Relaxed structures: Fm-3m Au(111) on Pa-3 SrN2O6(111)

13 cells of Au(111) on 1 of SrN2O6(111), with [4-1-3] along [10-1]; the film is strained by +3.7% and +3.7% in the plane and −4.7% along its normal. The learned potential PET-MAD placed the film on the substrate, for up to three pairs of terminations. DFT then relaxed up to 6 Å on each side of the interface, with the rest of the substrate held and the rest of the film rigid, and the same atoms of each slab alone.

The interface (Au65N40O120Sr20), relaxed in r2SCAN+rVV10:
245
Lattice="10.8668 0 0 -5.4334 9.411 0 0 0 48" pbc="T T F"
O -0.435 4.435 7.222
O 1.803 6.835 7.222
O -1.39 7.548 7.23
O 3.215 0.15 7.258
O 9.084 2.728 7.258
O 3.958 6.554 7.271
N -1.193 3.676 7.821
N 2.841 6.572 7.828
N -1.676 8.588 7.823
O 5.485 1.887 9.043
N 5.423 3.137 9.035
O 4.313 3.709 9.021
N 10.862 0.001 9.06
O 0.133 1.245 9.053
O -1.384 3.849 9.071
O 6.475 3.813 9.059
Sr 0.001 6.27 9.144
O 2.78 6.302 9.074
O -4.432 8.673 9.079
O -1.418 8.677 9.069
O 4.282 8.912 9.072
Sr 2.748 1.503 9.389
Sr 8.182 1.635 9.398
Sr 5.358 6.277 9.398
O 1.436 3.828 9.598
O -2.846 6.251 9.6
O 1.385 8.742 9.596
N 1.74 4.094 10.78
N -2.757 5.862 10.782
N 1.01 8.867 10.78
O 1.282 5.104 11.345
O -1.647 5.759 11.336
O 0.363 7.965 11.345
O 6.731 0.505 11.413
O 2.516 3.327 11.413
O 7.064 5.58 11.425
O 3.798 0.615 11.646
O 8.439 2.986 11.65
O 1.636 0.548 11.675
O 9.589 1.15 11.676
O 4.064 5.812 11.652
O 5.077 7.727 11.681
N 2.731 0.372 12.254
N 9.182 2.183 12.251
N 4.389 6.857 12.254
O -1.352 2.412 13.433
O 4.021 7.034 13.433
O -2.668 9.376 13.433
O 4.319 2.55 13.627
O 6.499 2.466 13.627
N 5.433 3.137 13.626
O 5.482 4.396 13.627
Sr 0 0 13.774
Sr 5.433 0 13.774
Sr -2.717 4.705 13.774
Sr 2.717 4.705 13.774
O -0.048 5.015 13.92
N 0 6.274 13.921
O -1.066 6.945 13.92
O 1.114 6.861 13.92
O 8.102 0.035 14.115
O 1.413 2.377 14.115
O 6.786 6.999 14.115
N 1.026 2.545 15.302
N -3.743 7.25 15.302
N 2.717 9.027 15.302
O 0.299 1.678 15.855
O 1.364 3.58 15.934
O -3.015 6.439 15.934
O -4.129 8.313 15.855
O 1.651 8.803 15.934
O 3.831 8.831 15.855
O -1.651 3.745 16.05
O 3.015 6.109 16.05
O -1.364 8.968 16.05
O 5.135 1.459 16.129
O 7.036 3.717 16.129
O 4.129 4.235 16.129
N 4.407 0.592 16.682
N 8.15 3.521 16.682
N 3.743 5.298 16.682
O 4.021 0.76 17.869
O 8.198 3.102 17.869
O 4.081 5.549 17.869
O 1.066 5.603 18.064
O -1.114 5.687 18.064
N 0 6.274 18.062
O 0.048 7.532 18.064
Sr 0 3.137 18.21
Sr 5.433 3.137 18.21
Sr -2.717 7.843 18.21
Sr 2.717 7.843 18.21
N 0 0 18.358
O 1.114 0.587 18.357
O 9.801 0.671 18.357
O 5.385 8.152 18.357
O 6.786 0.725 18.551
O 2.668 3.172 18.551
O 6.846 5.514 18.551
N 7.124 0.976 19.738
N 2.717 2.753 19.738
N 6.46 5.682 19.738
O 6.737 2.039 20.292
O 3.831 2.557 20.292
O 5.732 4.815 20.292
O 7.851 0.165 20.37
O 1.651 2.529 20.37
O 6.798 6.717 20.37
O -1.364 2.694 20.486
O 3.783 6.882 20.486
O -2.418 9.245 20.486
O -0.299 4.596 20.565
O 1.603 6.854 20.565
O -1.304 7.372 20.565
N -1.026 3.729 21.119
N 2.717 6.658 21.119
N -1.691 8.435 21.119
O -1.413 3.897 22.305
O 2.765 6.239 22.305
O -1.352 8.686 22.305
N 0 0 22.499
O 0.048 1.259 22.5
O -4.368 8.74 22.5
O 4.319 8.823 22.5
Sr 2.717 1.569 22.646
Sr 8.15 1.569 22.646
Sr 0 6.274 22.646
Sr 5.433 6.274 22.646
O 5.385 1.878 22.793
N 5.433 3.137 22.794
O 6.548 3.724 22.793
O 4.368 3.808 22.793
O 1.352 3.862 22.987
O -2.765 6.309 22.987
O 1.413 8.651 22.987
N 1.69 4.104 24.169
N -2.733 5.898 24.168
N 1.031 8.825 24.165
O -1.63 5.748 24.748
O 0.351 7.944 24.746
O 6.763 0.469 24.762
O 2.455 3.319 24.77
O 1.267 5.133 24.751
O 7.072 5.632 24.772
O 1.655 0.545 24.991
O 3.819 0.675 24.96
O 9.564 1.174 24.988
O 8.361 2.976 24.964
O 4.111 5.759 24.961
O 5.071 7.7 24.992
N 2.753 0.416 25.575
N 9.124 2.187 25.575
N 4.413 6.813 25.577
O 2.794 0.035 26.764
O 9.435 2.418 26.763
O 4.054 6.975 26.765
Sr -2.706 4.745 27.044
Sr 2.676 4.705 27.04
Sr 0.016 9.383 27.035
Sr 10.858 0.007 27.064
O 1.357 2.43 27.204
O 4.37 2.467 27.223
O 6.536 2.56 27.225
N 5.427 3.142 27.226
O 5.376 4.395 27.223
O -4.013 7.028 27.201
O 2.648 9.37 27.2
O -0.058 5.024 27.503
N -0.001 6.278 27.505
O -1.061 6.949 27.504
O 1.112 6.86 27.503
N 8.074 0.203 28.445
N 1.57 2.311 28.448
N 6.621 6.896 28.441
O 6.982 0.298 29.043
O 9.16 0.349 29.041
O 1.142 1.298 29.033
O 2.2 3.208 29.046
O 7.075 5.9 29.041
O 5.939 7.761 29.022
Au 4.292 1.885 31.519
Au 7.054 2.854 31.517
Au -0.913 3.473 31.52
Au 4.848 4.777 31.53
Au -0.05 6.32 31.48
Au 2.885 6.972 31.528
Au -2.082 8.514 31.524
Au 9.132 0.608 31.633
Au 1.257 1.224 31.631
Au 1.942 4.204 31.591
Au -2.866 5.655 31.591
Au 5.757 7.759 31.625
Au 0.806 9.088 31.599
Au 4.575 0.28 33.827
Au 7.459 1.029 33.796
Au -0.428 1.768 33.807
Au 2.523 2.463 33.781
Au 5.405 3.167 33.81
Au 8.323 3.903 33.822
Au 0.355 4.628 33.825
Au 3.319 5.337 33.825
Au 6.229 6.033 33.779
Au -1.684 6.824 33.82
Au 1.239 7.478 33.819
Au 4.114 8.254 33.809
Au -3.78 8.929 33.809
Au -0.002 0.05 36.044
Au 2.924 0.774 36.044
Au 5.849 1.498 36.044
Au 8.775 2.222 36.044
Au 0.834 2.946 36.044
Au 3.76 3.67 36.044
Au 6.685 4.394 36.044
Au -1.256 5.118 36.044
Au 1.67 5.842 36.044
Au 4.596 6.566 36.044
Au -3.346 7.29 36.044
Au -0.42 8.014 36.044
Au 2.506 8.738 36.044
Au 9.196 0.532 38.3
Au 1.255 1.256 38.3
Au 4.181 1.98 38.3
Au 7.107 2.704 38.3
Au -0.835 3.427 38.3
Au 2.091 4.151 38.3
Au 5.017 4.875 38.3
Au -2.924 5.599 38.3
Au 0.001 6.323 38.3
Au 2.927 7.047 38.3
Au 5.853 7.771 38.3
Au -2.088 8.495 38.3
Au 0.837 9.219 38.3
Au 4.6 0.291 40.598
Au 7.525 1.015 40.598
Au -0.416 1.739 40.598
Au 2.51 2.463 40.598
Au 5.436 3.187 40.598
Au 8.361 3.911 40.598
Au 0.42 4.635 40.598
Au 3.346 5.359 40.598
Au 6.271 6.082 40.598
Au -1.67 6.806 40.598
Au 1.256 7.53 40.598
Au 4.182 8.254 40.598
Au -3.759 8.978 40.598

The strained slab of Fm-3m Au(111) alone (Au65), relaxed in r2SCAN+rVV10:
65
Lattice="10.8668 0 0 -5.4334 9.411 0 0 0 22.4" pbc="T T F"
Au 9.109 0.527 6.72
Au 1.168 1.251 6.72
Au 4.094 1.975 6.72
Au 7.02 2.699 6.72
Au -0.921 3.423 6.72
Au 2.004 4.147 6.72
Au 4.93 4.871 6.72
Au -3.011 5.595 6.72
Au -0.085 6.319 6.72
Au 2.84 7.043 6.72
Au 5.766 7.766 6.72
Au -2.175 8.49 6.72
Au 0.75 9.214 6.72
Au 4.517 0.279 8.967
Au 7.442 1.003 8.967
Au -0.499 1.727 8.967
Au 2.427 2.451 8.967
Au 5.353 3.175 8.967
Au 8.278 3.898 8.967
Au 0.337 4.622 8.967
Au 3.263 5.346 8.967
Au 6.188 6.07 8.967
Au -1.753 6.794 8.967
Au 1.173 7.518 8.967
Au 4.099 8.242 8.967
Au -3.842 8.966 8.967
Au 10.807 0.05 11.198
Au 2.866 0.774 11.198
Au 5.792 1.498 11.198
Au 8.718 2.222 11.198
Au 0.777 2.946 11.198
Au 3.702 3.67 11.198
Au 6.628 4.394 11.198
Au -1.313 5.117 11.198
Au 1.612 5.841 11.198
Au 4.538 6.565 11.198
Au -3.403 7.289 11.198
Au -0.477 8.013 11.198
Au 2.448 8.737 11.198
Au 9.139 0.531 13.454
Au 1.198 1.255 13.454
Au 4.123 1.979 13.454
Au 7.049 2.703 13.454
Au -0.892 3.427 13.454
Au 2.034 4.151 13.454
Au 4.959 4.875 13.454
Au -2.982 5.599 13.454
Au -0.056 6.323 13.454
Au 2.87 7.047 13.454
Au 5.795 7.771 13.454
Au -2.146 8.494 13.454
Au 0.78 9.218 13.454
Au 4.542 0.291 15.752
Au 7.468 1.015 15.752
Au -0.473 1.739 15.752
Au 2.452 2.463 15.752
Au 5.378 3.187 15.752
Au 8.304 3.91 15.752
Au 0.363 4.634 15.752
Au 3.288 5.358 15.752
Au 6.214 6.082 15.752
Au -1.727 6.806 15.752
Au 1.198 7.53 15.752
Au 4.124 8.254 15.752
Au -3.817 8.978 15.752
